Relaxed surfaces of MoTi7N8 (Fm-3m)

Miller indices refer to the conventional cell with roughly a = 8.5 Å. A slab's termination, or an adsorbate's site, needn't be the most stable one. Unless it was free, the lattice is the bulk crystal's, which may come from another functional.

A (100) slab (3 Mo, 24 N and 21 Ti atoms), relaxed in r2SCAN with the first 16 atoms held:
48
Lattice="5.9994 0 0 0 5.9994 0 0 0 25.3497" pbc="T T F"
N 3 0 11.636
Ti 1.5 1.5 11.636
Ti 4.5 1.5 11.636
N 0 3 11.636
N 3 3 11.592
Ti 1.5 4.5 11.636
Ti 4.5 4.5 11.636
N 0 0 11.68
Ti 0 0 13.757
Ti 3 0 13.757
N 1.469 1.469 13.757
N 4.531 1.469 13.757
Ti 0 3 13.757
Mo 3 3 13.757
N 1.469 4.531 13.757
N 4.531 4.531 13.757
N 0 0 7.159
N 3 0 7.373
N 0 3 7.373
N 3 3 7.4
Ti 1.474 1.474 7.513
Ti 4.525 1.474 7.513
Ti 1.474 4.525 7.513
Ti 4.525 4.525 7.513
Mo 0 0 9.383
Ti 3 0 9.545
N 1.525 1.525 9.501
N 4.474 1.525 9.501
Ti 0 3 9.545
N 1.525 4.474 9.501
N 4.474 4.474 9.501
Ti 3 3 9.562
N 0 0 15.788
N 3 0 15.893
Ti 1.477 1.477 15.898
Ti 4.522 1.477 15.898
N 0 3 15.893
Ti 1.477 4.522 15.898
Ti 4.522 4.522 15.898
N 3 3 15.951
Mo 0 0 17.829
Ti 3 0 17.894
Ti 0 3 17.894
Ti 3 3 17.913
N 1.526 1.526 18.075
N 4.473 1.526 18.075
N 1.526 4.473 18.075
N 4.473 4.473 18.075
